Relaxed structures: Ge0.875Sn0.125/Si0.40625Ge0.5Sn0.09375 on Ge(001)

Each layer is strained to the substrate's lattice, and an alloy is one quasirandom cell.

A superlattice of the two layers (Ge69Si17Sn10), relaxed in r2SCAN:
96
Lattice="7.9903 0 0 0 7.9903 0 0 0 34.4612" pbc="T T T"
Ge 4.018 3.972 0.721
Ge 7.977 4.065 0.719
Ge 3.968 0.025 0.845
Ge 0.036 7.914 0.787
Ge 1.994 4.03 2.11
Ge 6.006 4.014 2.183
Ge 1.98 7.954 2.249
Ge 6.018 7.964 2.204
Ge 1.905 2.043 3.505
Ge 6.093 1.998 3.58
Ge 2.023 5.942 3.641
Ge 5.976 5.984 3.664
Ge 0.047 2.026 5.049
Sn 3.956 2.016 5.044
Ge 0.021 5.962 5.04
Ge 3.98 5.956 5.12
Ge 0.102 7.978 6.415
Ge 0.022 4.006 6.512
Ge 3.872 7.917 6.543
Ge 3.982 4.046 6.639
Sn 6.021 0.053 7.943
Ge 6.037 3.964 7.95
Ge 1.96 4.024 8.031
Ge 1.947 7.952 8.024
Ge 1.909 1.998 9.406
Ge 6.093 2.103 9.477
Ge 1.968 5.983 9.526
Sn 5.994 5.911 9.612
Ge 0.022 2.025 10.968
Sn 3.984 2.038 10.959
Ge 0.099 5.974 11.069
Ge 3.874 5.953 11.071
Ge 0.006 0.008 12.408
Ge 0.047 3.993 12.47
Ge 3.986 7.927 12.463
Ge 3.944 4.055 12.591
Ge 1.989 -0.001 13.836
Ge 6.031 4.028 13.905
Ge 5.996 7.958 13.854
Ge 1.952 4.003 13.999
Ge 1.933 1.933 15.286
Ge 6.053 1.976 15.257
Ge 1.975 6.067 15.343
Ge 6.001 6.017 15.368
Ge 0 1.845 16.727
Sn 3.991 1.982 16.831
Ge 3.968 6.031 16.789
Ge 0.009 6.132 16.775
Sn 0.1 3.974 18.172
Si 7.986 0.004 18.271
Ge 3.865 4.113 18.279
Ge 4.011 7.893 18.364
Ge 1.958 7.971 19.71
Ge 6.046 7.96 19.737
Si 2.046 4.019 19.787
Sn 5.924 4.02 19.786
Ge 2.044 2.014 21.127
Ge 5.956 1.902 21.227
Ge 1.952 5.978 21.18
Ge 6.054 6.082 21.292
Ge 0.023 1.996 22.555
Si 3.981 1.976 22.573
Ge 3.981 6.013 22.588
Si 0.028 5.993 22.652
Si 0.023 0.008 23.919
Ge 3.973 0.034 23.953
Si 0.006 3.984 23.952
Ge 3.999 3.961 23.984
Ge 1.963 0.025 25.31
Ge 6.027 0.024 25.301
Si 1.947 3.969 25.33
Si 6.051 3.971 25.331
Si 1.911 5.994 26.588
Si 6.082 5.979 26.609
Si 1.964 1.992 26.692
Si 6.022 2.009 26.711
Si 0.013 1.893 28.023
Ge 0.016 6.108 28.022
Ge 3.975 1.991 28.064
Sn 3.982 5.985 28.068
Si 0.011 0.041 29.483
Sn 0.1 3.971 29.479
Ge 4.002 0.086 29.585
Ge 3.877 3.896 29.572
Ge 1.961 0.029 30.941
Ge 6.047 0.038 30.94
Si 2.061 3.966 31.076
Sn 5.922 3.971 31.093
Ge 2.019 1.989 32.447
Ge 1.997 5.997 32.378
Ge 6.012 6.13 32.471
Ge 5.986 1.868 32.55
Si 0.021 6.019 33.78
Ge 3.988 6.054 33.844
Si 3.984 1.94 33.866
Ge 0.027 1.969 33.893
